Relaxed structures from a DFT study of Mo on S's site beside a vacancy of S in the same plane in free-standing monolayer 2H-MoS2

They can include metastable forms and reference structures, such as a clean host or a free molecule. Learned potentials proposed many of the starting structures, and made any amorphous part.

A slab (Mo82S160, charge -2, net moment 2 μB), relaxed in r2SCAN+rVV10:
242
Lattice="28.5506 0 0 -14.2753 24.7256 0 0 0 19" pbc="T T F"
S 0.047 1.775 7.692
S -1.591 4.659 7.698
S 25.274 1.779 7.815
S 3.26 1.782 7.877
S 1.57 4.647 7.879
S 23.761 4.583 7.917
S -3.198 7.402 7.894
S -12.659 23.771 7.936
S 12.679 23.773 7.938
S 22.188 1.83 8.044
S 22.182 7.336 8.033
S 0.017 7.352 7.952
S -4.773 10.112 8.043
S -1.578 10.132 8.022
S -9.461 23.774 8.011
S 9.491 23.787 8.039
S 6.379 1.831 8.058
S 9.533 1.835 8.138
S 19.028 1.828 8.132
S 4.742 4.602 8.057
S 7.922 4.587 8.138
S 20.602 4.573 8.074
S 3.173 7.319 8.087
S 19.016 7.323 8.119
S 1.597 10.075 8.098
S 20.605 10.083 8.102
S -6.351 12.84 8.109
S 0.014 12.846 8.116
S 19.024 12.824 8.138
S -3.169 12.856 8.092
S -7.931 15.572 8.13
S -4.751 15.584 8.126
S -1.573 15.587 8.138
S 17.442 15.563 8.143
S -9.51 18.307 8.115
S -6.329 18.314 8.126
S -3.155 18.323 8.145
S 12.678 18.303 8.133
S 15.859 18.303 8.115
S -11.089 21.04 8.056
S -7.901 21.044 8.091
S 11.092 21.048 8.087
S 14.272 21.04 8.052
S -4.733 21.059 8.132
S 7.921 21.052 8.136
S -6.307 23.801 8.097
S 6.332 23.803 8.121
S 12.696 1.834 8.171
S 15.862 1.831 8.17
S 11.098 4.582 8.175
S 14.27 4.578 8.179
S 17.439 4.575 8.15
S 6.331 7.328 8.153
S 9.503 7.327 8.185
S 12.676 7.324 8.19
S 15.848 7.322 8.17
S 4.753 10.062 8.164
S 7.918 10.066 8.194
S 11.088 10.068 8.2
S 14.26 10.069 8.185
S 17.432 10.072 8.152
S 3.178 12.819 8.164
S 6.34 12.811 8.194
S 9.505 12.812 8.201
S 12.675 12.814 8.19
S 15.848 12.817 8.167
S 1.598 15.577 8.165
S 4.761 15.564 8.188
S 7.925 15.56 8.193
S 11.091 15.559 8.181
S 14.264 15.56 8.161
S 0.014 18.323 8.166
S 3.179 18.316 8.181
S 6.342 18.309 8.18
S 9.508 18.307 8.161
S -1.568 21.066 8.162
S 1.595 21.064 8.175
S 4.758 21.059 8.168
S -3.15 23.81 8.15
S 0.011 23.811 8.172
S 3.173 23.808 8.165
Mo -1.518 2.774 9.138
Mo 1.561 2.73 9.29
Mo -3.111 5.531 9.334
Mo 0.003 0.062 9.405
Mo -0.135 5.451 9.399
Mo 25.424 0.031 9.491
Mo 4.724 2.733 9.55
Mo 23.861 2.768 9.492
Mo -4.745 8.242 9.546
Mo -1.602 8.239 9.498
Mo -11.097 24.716 9.49
Mo 22.232 0.017 9.62
Mo 20.652 2.754 9.642
Mo 3.089 5.454 9.576
Mo 22.244 5.491 9.561
Mo 1.551 8.201 9.607
Mo 20.633 8.238 9.638
Mo -6.338 10.99 9.64
Mo -3.172 10.994 9.606
Mo -0.01 10.984 9.634
Mo -12.691 22 9.567
Mo -9.51 21.978 9.608
Mo 9.532 21.999 9.644
Mo 12.704 22.011 9.583
Mo -7.93 24.719 9.609
Mo 12.694 0 9.722
Mo 15.872 0.002 9.726
Mo 19.051 0.006 9.697
Mo 7.914 2.738 9.668
Mo 11.097 2.743 9.718
Mo 14.28 2.746 9.73
Mo 17.464 2.748 9.708
Mo 6.299 5.475 9.674
Mo 9.494 5.485 9.723
Mo 12.682 5.49 9.738
Mo 15.868 5.491 9.723
Mo 19.056 5.491 9.673
Mo 4.718 8.211 9.696
Mo 7.904 8.226 9.736
Mo 11.088 8.233 9.749
Mo 14.272 8.237 9.738
Mo 17.454 8.237 9.703
Mo 3.15 10.969 9.699
Mo 6.323 10.972 9.742
Mo 12.681 10.985 9.748
Mo 15.861 10.987 9.724
Mo 19.038 10.987 9.686
Mo -7.928 13.739 9.682
Mo -4.756 13.741 9.665
Mo -1.586 13.739 9.671
Mo 1.582 13.733 9.705
Mo 4.749 13.727 9.739
Mo 11.096 13.736 9.747
Mo 14.272 13.738 9.729
Mo 17.448 13.738 9.705
Mo -9.516 16.489 9.685
Mo -6.341 16.487 9.684
Mo -3.168 16.487 9.693
Mo 0.003 16.486 9.714
Mo 3.173 16.484 9.735
Mo 6.343 16.484 9.744
Mo 9.515 16.489 9.735
Mo 12.688 16.492 9.715
Mo 15.861 16.491 9.695
Mo -11.102 19.242 9.651
Mo -7.925 19.232 9.667
Mo -4.752 19.232 9.691
Mo -1.58 19.234 9.715
Mo 1.592 19.234 9.732
Mo 4.764 19.236 9.734
Mo 7.936 19.241 9.716
Mo 11.109 19.25 9.685
Mo 14.277 19.247 9.656
Mo -6.338 21.977 9.663
Mo -3.166 21.979 9.705
Mo 0.008 21.981 9.727
Mo 3.182 21.983 9.727
Mo 6.357 21.99 9.699
Mo -4.757 24.723 9.685
Mo 9.502 10.98 9.756
Mo 7.921 13.731 9.753
S 25.701 1.963 10.943
S 3.012 1.832 10.989
S 1.216 4.334 11.037
S 23.984 4.596 11.015
S -3.113 7.227 11.029
S -12.739 23.929 11.04
S 22.331 1.878 11.134
S -0.114 7.188 11.057
S 22.27 7.302 11.136
S -1.603 10.011 11.131
S -9.563 23.835 11.122
S 9.607 23.889 11.133
S 12.767 23.959 11.057
S 6.267 1.822 11.162
S 9.483 1.822 11.246
S 19.092 1.849 11.237
Mo -0.271 2.338 11.191
S 4.644 4.52 11.157
S 7.873 4.551 11.242
S 20.708 4.587 11.183
S 3.073 7.236 11.187
S 19.079 7.32 11.226
S -4.731 10.031 11.154
S 1.53 10.007 11.201
S 20.652 10.056 11.21
S -6.331 12.805 11.218
S -3.173 12.792 11.203
S -0.02 12.788 11.225
S 19.048 12.817 11.246
S -7.927 15.571 11.239
S -4.758 15.559 11.237
S -1.593 15.554 11.249
S -9.523 18.338 11.223
S -6.35 18.321 11.237
S 12.704 18.356 11.24
S 15.865 18.352 11.222
S -11.123 21.115 11.163
S -7.949 21.08 11.201
S -4.771 21.067 11.242
S 7.97 21.104 11.242
S 11.145 21.132 11.193
S 14.286 21.131 11.159
S -6.377 23.815 11.208
S 6.402 23.845 11.228
S 12.684 1.829 11.279
S 15.884 1.837 11.277
S 11.081 4.567 11.281
S 14.284 4.576 11.286
S 17.489 4.582 11.256
S 6.286 7.281 11.259
S 9.488 7.304 11.292
S 12.685 7.317 11.297
S 15.882 7.323 11.277
S 4.709 10.032 11.268
S 7.902 10.051 11.301
S 11.093 10.064 11.306
S 14.283 10.07 11.292
S 17.47 10.069 11.259
S 3.144 12.792 11.27
S 6.324 12.805 11.3
S 9.509 12.818 11.308
S 12.692 12.825 11.297
S 15.872 12.825 11.275
S 1.576 15.556 11.274
S 4.751 15.563 11.295
S 7.931 15.575 11.3
S 11.11 15.585 11.288
S 14.283 15.588 11.268
S 17.453 15.582 11.25
S -3.177 18.313 11.256
S -0.002 18.313 11.276
S 3.176 18.319 11.29
S 6.357 18.331 11.287
S 9.536 18.347 11.267
S -1.589 21.064 11.272
S 1.595 21.069 11.285
S 4.783 21.082 11.276
S -3.185 23.81 11.26
S 0.006 23.814 11.281
S 3.2 23.824 11.273
